Relaxed structures from a DFT study of these cases:
- C on Si's site with added H near the interface of SiO2 on the polar faces of 4H-SiC
- C on Si's site near the interface of SiO2 on the polar faces of 4H-SiC

They can include metastable forms and reference structures, such as a clean host or a free molecule. Learned potentials proposed many of the starting structures, and made any amorphous part.

A periodic cell (C92H9O63Si119, charge +3), relaxed in r2SCAN:
283
Lattice="11.0972 0 0 -0.4268 11.089 0 -0.8096 0.6209 25.9901" pbc="T T T"
C 4.063 4.632 0.501
C 4.932 1.634 0.646
C 3.172 7.619 0.615
C 7.965 1.034 0.732
C 0.975 5.297 0.722
C 6.161 6.858 0.693
C 8.279 9.021 0.696
C 10.854 0.107 0.756
C 1.89 2.378 0.757
C 10.018 3.045 0.781
C 7.037 3.885 0.773
C 9.187 6.061 0.812
C 0.186 8.284 0.799
C 5.307 9.812 0.78
C 2.321 10.556 0.753
Si 3.629 2.897 1.223
Si 2.758 5.849 1.155
Si 6.599 2.17 1.333
Si 5.742 5.126 1.278
Si 7.857 7.315 1.338
Si 4.88 8.079 1.316
Si 1.9 8.813 1.326
Si 7.038 10.315 1.257
Si 4.036 11.039 1.348
Si 1.462 0.656 1.365
Si 0.609 3.574 1.37
Si 8.743 4.311 1.379
Si -0.221 6.58 1.425
Si 9.986 9.494 1.362
Si 9.638 1.359 1.483
C 2.758 5.838 3.126
C 6.602 2.147 3.233
C 3.626 2.896 3.164
C 5.737 5.106 3.194
C 7.883 7.312 3.233
C 4.885 8.065 3.215
C 1.912 8.799 3.227
C 7.041 10.306 3.193
C 4.042 11.032 3.238
C 1.474 0.664 3.257
C 9.609 1.383 3.329
C 0.625 3.604 3.262
C 8.743 4.35 3.264
C -0.214 6.565 3.288
C 10.007 9.515 3.257
Si 6.179 0.426 3.845
Si 3.191 1.175 3.838
Si 5.318 3.382 3.828
Si 2.346 4.122 3.809
Si 7.446 5.588 3.842
Si 4.458 6.333 3.809
Si 1.505 7.067 3.836
Si 6.601 8.564 3.821
Si 3.614 9.302 3.845
Si 0.216 1.891 3.907
Si 8.306 2.626 3.877
Si 10.453 4.838 3.88
Si 9.589 7.798 3.873
Si 0.627 10.021 3.861
Si 8.735 10.747 3.884
C 5.325 3.375 5.749
C 2.349 4.121 5.742
C 4.468 6.334 5.734
C 1.504 7.068 5.749
C 6.605 8.557 5.741
C 6.181 0.417 5.758
C 3.192 1.17 5.754
C 0.208 1.893 5.8
C 8.307 2.624 5.777
C 10.452 4.843 5.777
C 7.455 5.587 5.755
C 9.597 7.8 5.772
C 3.618 9.3 5.755
C 0.634 10.023 5.771
C 8.737 10.753 5.783
Si 4.895 8.063 6.345
Si 1.492 0.663 6.381
Si 9.59 1.393 6.38
Si 6.598 2.137 6.371
Si 3.622 2.888 6.365
Si 0.646 3.622 6.376
Si 8.739 4.35 6.36
Si 5.745 5.1 6.352
Si 2.774 5.841 6.365
Si -0.204 6.572 6.358
Si 7.882 7.317 6.351
Si 1.92 8.793 6.37
Si 10.025 9.526 6.376
Si 7.027 10.275 6.371
Si 4.045 11.025 6.365
C 1.492 0.665 8.288
C 9.589 1.391 8.287
C 6.599 2.133 8.293
C 3.626 2.883 8.283
C 0.65 3.622 8.287
C 8.747 4.342 8.266
C 5.749 5.1 8.272
C 2.777 5.844 8.286
C -0.197 6.573 8.261
C 7.89 7.316 8.265
C 4.898 8.066 8.258
C 1.921 8.792 8.285
C 10.028 9.529 8.281
C 7.025 10.277 8.282
C 4.043 11.026 8.281
Si 9.193 6.073 8.826
Si 7.883 0.905 8.909
Si 4.893 1.654 8.922
Si 1.928 2.39 8.903
Si 10.043 3.108 8.872
Si 7.031 3.859 8.862
Si 4.04 4.604 8.893
Si 1.077 5.345 8.902
Si 6.169 6.837 8.856
Si 3.208 7.569 8.905
Si 0.214 8.294 8.887
Si 8.313 9.052 8.868
Si 5.313 9.789 8.884
Si 2.343 10.521 8.896
Si -0.645 11.256 8.888
C 9.209 6.05 10.718
C 1.936 2.393 10.822
C 10.056 3.088 10.8
C 7.037 3.859 10.787
C 4.035 4.609 10.822
C 1.09 5.341 10.836
C 6.175 6.846 10.775
C 3.225 7.584 10.848
C 0.21 8.285 10.804
C 8.306 9.052 10.789
C 5.3 9.807 10.8
C 2.335 10.526 10.799
C -0.647 11.252 10.794
C 7.881 0.897 10.86
C 4.891 1.661 10.879
Si 7.928 7.29 11.234
Si 8.779 4.324 11.252
Si 5.74 5.111 11.321
Si 1.486 0.668 11.398
Si 9.607 1.369 11.429
Si 0.664 3.606 11.429
Si -0.207 6.554 11.395
Si 4.932 8.116 11.45
Si 1.915 8.811 11.417
Si 10.029 9.529 11.386
Si 6.983 10.249 11.42
Si 6.607 2.142 11.452
Si 3.614 2.904 11.498
Si 2.795 5.868 11.467
Si 4.012 11.015 11.465
C 8.039 7.185 13.099
C 8.707 4.329 13.192
C 5.732 5.135 13.241
C 1.472 0.675 13.26
C -0.227 6.527 13.342
C 1.886 8.82 13.3
C 10.006 9.52 13.279
C 9.599 1.348 13.392
C 6.61 2.164 13.419
C 0.65 3.588 13.356
Si 7.441 5.564 13.434
C 2.838 5.929 13.394
H 7.235 7.84 13.365
C 6.89 10.185 13.374
C 3.979 11.025 13.403
C 3.606 2.945 13.493
C 5.053 8.247 13.477
Si 9.614 7.784 13.835
Si 8.363 2.609 13.893
Si 10.462 4.785 13.851
Si 1.471 7.116 13.94
Si 0.613 10.059 13.905
Si 8.694 10.698 13.928
Si 6.069 0.462 14.019
Si 3.134 1.177 13.982
Si 0.243 1.847 13.997
Si 5.349 3.441 14.003
Si 4.586 6.431 13.994
Si 2.303 4.23 14.065
C 6.259 9.008 14.058
Si 3.512 9.307 14.084
C 9.088 4.044 14.882
O 6.682 8.679 15.268
H 1.259 7.216 15.377
O 9.221 7.861 15.421
O 0.632 10.227 15.544
O 6.021 0.402 15.617
O 2.934 1.028 15.603
O 0.423 1.676 15.644
O 5.631 3.724 15.595
O 1.916 4.532 15.645
H 8.481 4.628 15.586
O 4.859 6.23 15.585
O 8.615 10.485 15.554
O 3.307 8.966 15.673
Si 8.249 8.993 16.052
Si 1.508 0.557 16.255
Si 5.196 4.966 16.568
Si 2.361 5.148 17.111
O 2.423 6.765 17.083
Si 6.188 0.716 17.203
H 10.448 1.913 17.213
Si 3.05 8.265 17.157
O 7.43 1.74 17.299
O 3.846 4.553 17.327
O 8.385 8.851 17.6
O 6.244 5.348 17.711
O 1.627 0.443 17.84
O 4.848 1.434 17.753
O 4.52 8.161 17.793
O 6.03 10.355 17.886
O 9.979 1.523 17.958
O 2.074 9.146 18.084
O 1.477 4.588 18.326
Si 8.567 2.154 18.392
O 8.672 3.783 18.448
O 8.858 6.472 18.673
Si 5.499 9.049 18.719
Si 8.253 7.947 18.955
Si 1.439 10.357 18.977
Si 4.521 2.211 19.154
O 2.968 2.62 19.246
O 6.657 8.027 19.195
Si 5.864 5.033 19.317
O 5.476 3.473 19.356
Si 8.678 5.056 19.469
O 0.006 10.034 19.611
Si 1.859 3.707 19.667
O 8.104 1.465 19.773
H 4.794 5.899 19.799
O 4.715 9.563 20
O 0.512 2.983 20.188
O 7.222 5.189 20.171
O 9.006 8.632 20.174
O 2.428 10.722 20.215
O 4.928 1.172 20.305
O 9.81 4.856 20.585
Si 3.983 10.796 20.726
Si 10.044 9.704 20.793
O 2.42 4.659 20.872
Si 8.63 1.177 21.281
Si -0.529 3.6 21.289
O 9.208 10.993 21.287
O 9.49 2.487 21.709
O 1.04 6.708 21.737
O -0.281 9.011 22.029
O 7.317 0.937 22.207
Si 1.638 5.262 22.176
O 4.483 10.688 22.254
O 0.394 4.228 22.481
Si 0.178 7.644 22.742
Si 5.608 11.529 23.091
O 9.959 6.793 23.195
O 2.52 5.527 23.505
O 5.225 1.582 23.856
O 1.13 7.945 24.023
O 8.836 4.458 24.097
O 4.085 3.702 24.213
O 9.773 2.029 24.305
O 5.081 5.982 24.308
O 3.936 8.174 24.259
O 6.683 8.239 24.272
O 2.403 10.121 24.333
O 8.708 10.373 24.324
O 6.156 10.644 24.31
O 0.001 11.221 24.327
O 2.613 1.586 24.365
Si 9.592 5.876 24.468
Si 3.673 5.181 24.597
Si 2.441 8.561 24.748
Si 4.063 2.212 24.751
Si 5.324 7.508 24.808
Si 7.319 9.663 24.827
Si 1.501 11.315 24.895
Si 9.635 11.621 24.875
Si 8.805 3.117 25.037
O 7.457 2.128 25.326
O -0.088 5.667 25.282
O 8.554 6.764 25.356
H 1.001 3.011 25.651
H 6.26 4.495 25.667
H -0.643 8.855 25.693
H 4.465 10.443 25.677

A periodic cell (C92H9O63Si119, charge +1), relaxed in r2SCAN:
283
Lattice="11.0972 0 0 -0.4268 11.089 0 -0.8096 0.6209 25.9901" pbc="T T T"
C 4.058 4.631 0.499
C 4.927 1.63 0.64
C 3.17 7.62 0.625
C 7.956 1.036 0.727
C 1.881 2.377 0.749
C 0.968 5.296 0.719
C 6.156 6.858 0.694
C 8.274 9.022 0.694
C 2.313 10.555 0.747
C 10.846 0.107 0.753
C 10.009 3.046 0.777
C 7.028 3.884 0.77
C 9.18 6.061 0.806
C 0.179 8.283 0.794
C 5.299 9.81 0.774
Si 3.621 2.894 1.222
Si 2.749 5.848 1.16
Si 6.591 2.17 1.337
Si 5.734 5.125 1.284
Si 7.85 7.316 1.341
Si 4.875 8.079 1.324
Si 1.892 8.813 1.331
Si 7.029 10.316 1.256
Si 4.028 11.038 1.349
Si 1.454 0.656 1.365
Si 0.6 3.574 1.372
Si 8.733 4.312 1.379
Si -0.229 6.579 1.424
Si 9.979 9.494 1.365
Si 9.628 1.36 1.483
C 2.742 5.837 3.12
C 6.587 2.145 3.228
C 3.611 2.893 3.155
C 5.721 5.105 3.188
C 7.87 7.312 3.227
C 4.872 8.066 3.21
C 1.897 8.799 3.223
C 7.027 10.306 3.182
C 4.027 11.03 3.232
C 1.46 0.663 3.251
C 9.594 1.383 3.322
C 0.611 3.603 3.256
C 8.729 4.35 3.256
C -0.228 6.565 3.281
C 9.993 9.516 3.251
Si 6.163 0.423 3.846
Si 3.176 1.173 3.843
Si 5.301 3.379 3.83
Si 2.332 4.119 3.811
Si 7.431 5.587 3.842
Si 4.44 6.334 3.811
Si 1.488 7.066 3.84
Si 6.585 8.565 3.822
Si 0.202 1.89 3.91
Si 8.291 2.627 3.88
Si 10.437 4.838 3.882
Si 9.576 7.798 3.876
Si 3.598 9.301 3.85
Si 0.612 10.021 3.867
Si 8.719 10.746 3.885
C 6.159 0.411 5.744
C 5.301 3.371 5.737
C 2.33 4.119 5.731
C 7.431 5.588 5.74
C 4.442 6.335 5.721
C 1.481 7.068 5.744
C 6.58 8.559 5.726
C 3.171 1.168 5.751
C 0.189 1.892 5.792
C 8.286 2.626 5.768
C 10.431 4.844 5.768
C 9.576 7.802 5.764
C 3.596 9.298 5.75
C 0.613 10.025 5.767
C 8.715 10.75 5.772
Si 5.717 5.101 6.346
Si 7.855 7.32 6.345
Si 1.47 0.664 6.394
Si 9.567 1.391 6.381
Si 6.575 2.13 6.367
Si 3.6 2.886 6.376
Si 0.626 3.624 6.378
Si 8.717 4.355 6.367
Si 2.749 5.838 6.372
Si -0.228 6.573 6.366
Si 4.873 8.06 6.35
Si 1.896 8.793 6.377
Si 10.003 9.527 6.385
Si 7.005 10.273 6.376
Si 4.023 11.022 6.373
C 5.711 5.099 8.236
C 7.85 7.327 8.227
C 1.464 0.668 8.292
C 9.561 1.388 8.265
C 6.568 2.118 8.26
C 3.597 2.881 8.284
C 0.626 3.625 8.267
C 8.716 4.354 8.256
C 2.742 5.837 8.28
C -0.229 6.579 8.254
C 4.872 8.057 8.253
C 1.894 8.794 8.277
C 10.004 9.534 8.276
C 7.002 10.274 8.275
C 4.018 11.019 8.276
Si 6.978 3.848 8.834
Si 9.145 6.112 8.826
Si 7.859 0.907 8.91
Si 4.866 1.648 8.93
Si 1.893 2.399 8.925
Si 10.021 3.104 8.86
Si 4.015 4.603 8.911
Si 1.036 5.344 8.916
Si 6.15 6.819 8.855
Si 3.174 7.561 8.901
Si 0.186 8.299 8.899
Si 8.29 9.043 8.874
Si 5.292 9.783 8.888
Si 2.316 10.521 8.908
Si -0.678 11.264 8.906
C 10.022 3.093 10.734
C 6.966 3.832 10.692
C 9.135 6.124 10.693
C 7.857 0.9 10.848
C 1.884 2.41 10.839
C 4.014 4.606 10.825
C 1.029 5.347 10.839
C 6.149 6.814 10.756
C 3.18 7.565 10.825
C 0.183 8.296 10.8
C 8.29 9.043 10.773
C 5.29 9.781 10.797
C 2.31 10.523 10.804
C -0.686 11.274 10.806
C 4.859 1.646 10.867
Si 8.703 4.353 11.119
Si 7.845 7.317 11.338
Si 1.454 0.676 11.415
Si 5.749 5.074 11.377
Si -0.282 6.568 11.412
Si 4.901 8.054 11.385
Si 1.889 8.801 11.424
Si 10.007 9.544 11.397
Si 7 10.242 11.391
Si 9.565 1.416 11.47
Si 6.582 2.146 11.459
Si 3.578 2.898 11.502
Si 0.579 3.623 11.474
Si 2.748 5.844 11.466
Si 4.002 10.998 11.466
C 8.689 4.376 12.848
C 1.456 0.677 13.276
C 5.789 5.048 13.256
C -0.361 6.562 13.317
C 7.703 7.455 13.311
C 1.907 8.793 13.305
C 10.018 9.559 13.278
C 6.948 10.02 13.345
C 6.603 2.12 13.401
C 0.529 3.634 13.437
C 2.785 5.895 13.379
C 5.125 8.098 13.379
C 4 10.979 13.396
C 9.527 1.421 13.459
C 3.559 2.919 13.471
C 6.595 8.514 13.479
Si 7.558 5.474 13.818
Si 8.313 2.889 13.905
Si 10.151 4.814 13.879
Si 4.606 6.31 13.924
Si 1.388 7.089 13.92
Si 9.511 7.864 13.864
Si 0.63 10.044 13.902
Si 6.139 0.346 13.974
Si 3.138 1.149 13.972
Si 0.193 1.862 14.017
Si 5.325 3.38 13.973
Si 3.612 9.224 14.023
Si 8.694 10.698 13.954
Si 2.234 4.208 14.064
C 8.665 4.442 15.172
H 1.226 7.166 15.368
O 4.842 6.179 15.548
O 9.467 7.918 15.494
O 0.671 10.198 15.549
O 2.952 1.011 15.602
O 5.514 3.621 15.595
O 3.428 8.908 15.637
O 8.673 10.473 15.588
O 5.663 11.415 15.596
O 0.421 1.645 15.672
O 1.989 4.492 15.677
O 7.021 8.434 16.033
Si 1.527 0.535 16.245
H 6.293 9.035 16.221
H 8.636 4.489 16.258
Si 8.538 8.996 16.276
Si 5.212 4.92 16.523
H 10.419 1.766 17.121
Si 2.418 5.14 17.112
O 2.488 6.758 17.088
Si 3.139 8.244 17.122
Si 6.232 0.737 17.154
O 7.459 1.771 17.299
O 3.901 4.575 17.399
O 6.303 5.279 17.649
O 4.889 1.449 17.72
O 4.601 8.186 17.807
O 8.979 8.987 17.81
O 1.223 11.497 17.842
O 6.091 10.398 17.891
O 10.013 1.503 17.959
O 2.144 9.126 18.042
O 1.525 4.593 18.341
Si 8.609 2.143 18.387
O 8.735 3.765 18.503
O 8.99 6.472 18.702
Si 5.625 9.058 18.702
Si 8.487 7.988 18.994
Si 1.502 10.315 18.95
Si 4.575 2.207 19.132
O 6.872 8.108 19.067
Si 5.912 5.027 19.248
O 3.017 2.604 19.273
O 5.521 3.468 19.385
Si 8.73 5.065 19.48
Si 1.905 3.703 19.663
H 4.858 5.921 19.717
O 0.101 9.983 19.668
O 8.152 1.442 19.772
O 4.883 9.531 20.033
O 7.254 5.224 20.129
O 0.553 2.985 20.192
O 2.535 10.661 20.167
O 5.004 1.143 20.26
O 9.117 8.527 20.363
O 9.826 4.85 20.636
Si 4.079 10.762 20.687
O 2.452 4.655 20.882
Si -0.962 9.682 20.854
Si 8.678 1.155 21.273
Si -0.494 3.586 21.293
O 9.265 10.975 21.291
O 9.54 2.459 21.714
O 1.053 6.7 21.752
O -0.177 9.055 22.122
O 7.363 0.923 22.21
Si 1.659 5.252 22.176
O 4.518 10.691 22.239
O 0.426 4.21 22.493
Si 0.208 7.636 22.771
Si 5.636 11.534 23.079
O 9.969 6.801 23.199
O 2.537 5.521 23.506
O 5.239 1.587 23.836
O 8.83 4.46 24.09
O 1.151 7.884 24.068
O 4.097 3.699 24.218
O 9.761 2.032 24.308
O 5.085 5.984 24.31
O 3.94 8.18 24.266
O 6.679 8.244 24.272
O 2.377 10.102 24.324
O 8.711 10.372 24.325
O 6.163 10.654 24.312
O -0.002 11.243 24.323
O 2.631 1.57 24.354
Si 9.588 5.877 24.464
Si 3.68 5.177 24.604
Si 4.076 2.204 24.745
Si 5.324 7.509 24.815
Si 2.445 8.552 24.767
Si 7.319 9.665 24.83
Si 1.498 11.312 24.892
Si 9.63 11.626 24.877
Si 8.795 3.122 25.036
O 7.445 2.137 25.32
O -0.099 5.653 25.281
O 8.547 6.763 25.348
H 0.989 3.01 25.644
H 6.251 4.494 25.665
H -0.651 8.857 25.688
H 4.456 10.439 25.671

A periodic cell (C92H9O63Si119, net moment 1 μB), relaxed in r2SCAN:
283
Lattice="11.0972 0 0 -0.4268 11.089 0 -0.8096 0.6209 25.9901" pbc="T T T"
C 4.055 4.634 0.498
C 4.928 1.634 0.644
C 3.162 7.622 0.612
C 7.957 1.039 0.731
C 0.968 5.299 0.722
C 6.153 6.861 0.69
C 8.271 9.025 0.694
C 10.846 0.11 0.755
C 1.882 2.381 0.754
C 10.01 3.05 0.779
C 7.03 3.888 0.77
C 9.18 6.065 0.807
C 0.178 8.287 0.795
C 5.299 9.815 0.776
C 2.313 10.559 0.751
Si 3.622 2.898 1.229
Si 2.749 5.851 1.164
Si 6.593 2.174 1.342
Si 5.734 5.128 1.285
Si 7.849 7.319 1.343
Si 4.871 8.083 1.321
Si 1.891 8.816 1.332
Si 7.03 10.319 1.264
Si 1.455 0.66 1.372
Si 0.602 3.578 1.379
Si 8.735 4.316 1.384
Si -0.229 6.583 1.429
Si 9.978 9.498 1.369
Si 4.03 11.042 1.355
Si 9.63 1.364 1.49
C 2.748 5.842 3.122
C 6.595 2.152 3.23
C 3.618 2.899 3.158
C 5.728 5.11 3.188
C 7.874 7.317 3.227
C 4.876 8.07 3.208
C 1.904 8.803 3.222
C 7.034 10.312 3.186
C 4.034 11.036 3.233
C 1.466 0.669 3.253
C 9.601 1.389 3.326
C 0.616 3.609 3.259
C 8.735 4.355 3.259
C -0.223 6.57 3.283
C 9.998 9.521 3.252
Si 3.183 1.179 3.848
Si 5.309 3.386 3.837
Si 2.337 4.125 3.82
Si 4.448 6.338 3.818
Si 1.494 7.071 3.847
Si 6.591 8.569 3.828
Si 6.17 0.431 3.854
Si 0.208 1.896 3.918
Si 8.298 2.633 3.89
Si 10.443 4.843 3.892
Si 7.437 5.593 3.851
Si 9.581 7.803 3.882
Si 3.605 9.306 3.855
Si 0.619 10.026 3.87
Si 8.727 10.753 3.894
C 6.172 0.423 5.748
C 3.185 1.174 5.749
C 5.315 3.38 5.74
C 2.34 4.125 5.737
C 7.444 5.595 5.745
C 4.456 6.34 5.724
C 1.491 7.073 5.746
C 6.594 8.565 5.729
C 3.609 9.305 5.75
C 0.201 1.899 5.795
C 8.299 2.635 5.774
C 10.442 4.85 5.774
C 9.587 7.808 5.765
C 0.626 10.03 5.764
C 8.729 10.761 5.777
Si 1.485 0.669 6.395
Si 9.582 1.403 6.397
Si 6.588 2.143 6.384
Si 3.614 2.892 6.381
Si 0.635 3.629 6.393
Si 8.728 4.364 6.385
Si 5.733 5.107 6.363
Si 2.762 5.845 6.379
Si -0.22 6.579 6.378
Si 7.87 7.326 6.362
Si 4.886 8.068 6.358
Si 1.91 8.799 6.384
Si 10.018 9.534 6.39
Si 7.018 10.282 6.384
Si 4.039 11.03 6.381
C 7.871 7.333 8.239
C 4.89 8.068 8.247
C 1.487 0.672 8.282
C 9.582 1.406 8.279
C 6.59 2.137 8.274
C 3.618 2.886 8.279
C 0.636 3.629 8.28
C 8.731 4.366 8.268
C 5.734 5.106 8.251
C 2.761 5.847 8.276
C -0.218 6.582 8.261
C 1.913 8.798 8.276
C 10.024 9.54 8.27
C 7.019 10.286 8.27
C 4.04 11.028 8.277
Si 7.876 0.917 8.923
Si 4.892 1.657 8.943
Si 1.917 2.4 8.92
Si 10.023 3.129 8.9
Si 7.01 3.864 8.876
Si 4.032 4.61 8.91
Si 1.056 5.353 8.918
Si 9.159 6.109 8.866
Si 6.164 6.836 8.871
Si 3.199 7.571 8.913
Si 0.205 8.301 8.905
Si 8.307 9.057 8.878
Si 5.313 9.788 8.902
Si 2.34 10.525 8.909
Si -0.653 11.27 8.902
C 7.003 3.856 10.748
C 9.148 6.124 10.74
C 7.883 0.913 10.838
C 1.921 2.405 10.818
C 10.021 3.131 10.792
C 4.029 4.611 10.809
C 1.057 5.351 10.825
C 6.163 6.836 10.752
C 3.214 7.576 10.824
C 0.208 8.291 10.8
C 8.314 9.069 10.753
C 5.316 9.79 10.796
C 2.342 10.525 10.796
C -0.649 11.276 10.786
C 4.897 1.656 10.879
Si 8.708 4.39 11.295
Si 1.489 0.673 11.405
Si 9.598 1.408 11.45
Si 5.748 5.105 11.373
Si -0.253 6.559 11.427
Si 7.855 7.359 11.356
Si 1.919 8.802 11.422
Si 10.03 9.545 11.386
Si 7.021 10.258 11.422
Si 6.626 2.155 11.488
Si 3.612 2.904 11.5
Si 0.629 3.62 11.451
Si 2.772 5.858 11.456
Si 4.933 8.076 11.457
Si 4.036 10.999 11.475
C 8.665 4.445 13.092
C 5.757 5.099 13.228
C 7.761 7.475 13.228
C 1.503 0.668 13.26
C -0.298 6.524 13.341
C 1.935 8.796 13.295
C 10.05 9.542 13.258
C 6.995 10.117 13.315
C 9.602 1.392 13.38
C 6.668 2.135 13.441
C 0.624 3.604 13.357
C 2.796 5.898 13.363
C 5.109 8.118 13.406
C 4.037 10.981 13.396
C 3.616 2.923 13.466
Si 7.44 5.679 13.801
Si 9.546 7.822 13.82
C 6.685 8.571 13.811
Si 10.301 4.73 13.926
Si 4.582 6.355 13.923
Si 1.425 7.096 13.911
Si 0.656 10.036 13.884
Si 8.722 10.716 13.896
Si 6.185 0.355 13.984
Si 3.185 1.148 13.96
Si 0.242 1.855 13.979
Si 8.443 2.793 13.968
Si 5.385 3.414 13.971
Si 2.284 4.204 14.03
Si 3.64 9.219 14.042
C 9.454 3.731 15.327
H 7.526 5.638 15.282
O 6.836 8.556 15.258
H 1.266 7.184 15.356
O 9.413 7.901 15.445
O 0.695 10.196 15.532
O 8.653 10.468 15.528
O 2.975 1.024 15.59
O 0.438 1.633 15.64
O 5.571 3.659 15.595
O 1.979 4.485 15.642
O 4.769 6.179 15.552
O 5.621 11.431 15.6
O 3.363 8.926 15.654
Si 8.287 8.943 15.992
Si 1.548 0.536 16.212
H 9.433 3.818 16.405
Si 5.196 4.941 16.518
H 10.36 1.7 17.096
Si 2.395 5.123 17.084
O 2.42 6.741 17.096
Si 3.08 8.229 17.109
Si 6.186 0.676 17.16
O 7.412 1.714 17.321
O 3.878 4.554 17.377
O 8.417 8.839 17.57
O 4.847 1.403 17.732
O 6.248 5.318 17.682
O 4.527 8.117 17.81
O 1.231 11.512 17.814
O 6.019 10.346 17.913
O 9.98 1.489 17.96
O 2.109 9.117 18.059
O 1.5 4.565 18.313
Si 8.563 2.105 18.386
O 8.67 3.73 18.517
O 8.874 6.44 18.681
Si 5.517 9.014 18.702
Si 8.278 7.935 18.897
Si 1.474 10.333 18.926
Si 4.538 2.183 19.124
O 6.687 8.008 19.186
O 2.981 2.584 19.269
Si 5.848 5.013 19.265
O 5.484 3.445 19.363
Si 8.655 5.038 19.479
Si 1.872 3.688 19.64
O 0.045 10.024 19.6
O 8.119 1.415 19.78
H 4.78 5.871 19.765
O 4.753 9.511 20.018
O 9.038 8.606 20.138
O 0.513 2.984 20.176
O 7.191 5.184 20.157
O 2.459 10.691 20.184
O 4.957 1.141 20.28
O 9.776 4.843 20.621
Si 4.012 10.763 20.69
Si 10.067 9.678 20.753
O 2.423 4.631 20.87
Si 8.649 1.14 21.274
Si -0.532 3.583 21.275
O 9.227 10.954 21.29
O 9.514 2.447 21.711
O 1.043 6.681 21.734
O -0.268 8.99 22.007
O 7.338 0.916 22.218
Si 1.639 5.232 22.164
O 4.486 10.681 22.238
O 0.392 4.205 22.478
Si 0.183 7.629 22.726
Si 5.607 11.52 23.074
O 9.96 6.787 23.191
O 2.515 5.501 23.501
O 5.221 1.575 23.843
O 1.134 7.934 24.01
O 8.83 4.459 24.096
O 4.101 3.701 24.219
O 9.767 2.034 24.311
O 5.069 5.989 24.302
O 3.929 8.181 24.257
O 6.674 8.242 24.272
O 2.386 10.12 24.33
O 8.698 10.38 24.326
O 6.145 10.643 24.307
O -0.006 11.231 24.326
O 2.615 1.585 24.363
Si 9.589 5.876 24.466
Si 3.667 5.176 24.599
Si 2.432 8.561 24.749
Si 4.068 2.207 24.752
Si 5.314 7.512 24.811
Si 7.309 9.668 24.831
Si 1.494 11.32 24.899
Si 9.628 11.626 24.881
Si 8.798 3.121 25.042
O 7.448 2.136 25.322
O -0.093 5.669 25.279
O 8.548 6.764 25.348
H 0.99 3.016 25.649
H 6.253 4.497 25.665
H -0.653 8.859 25.689
H 4.458 10.448 25.674
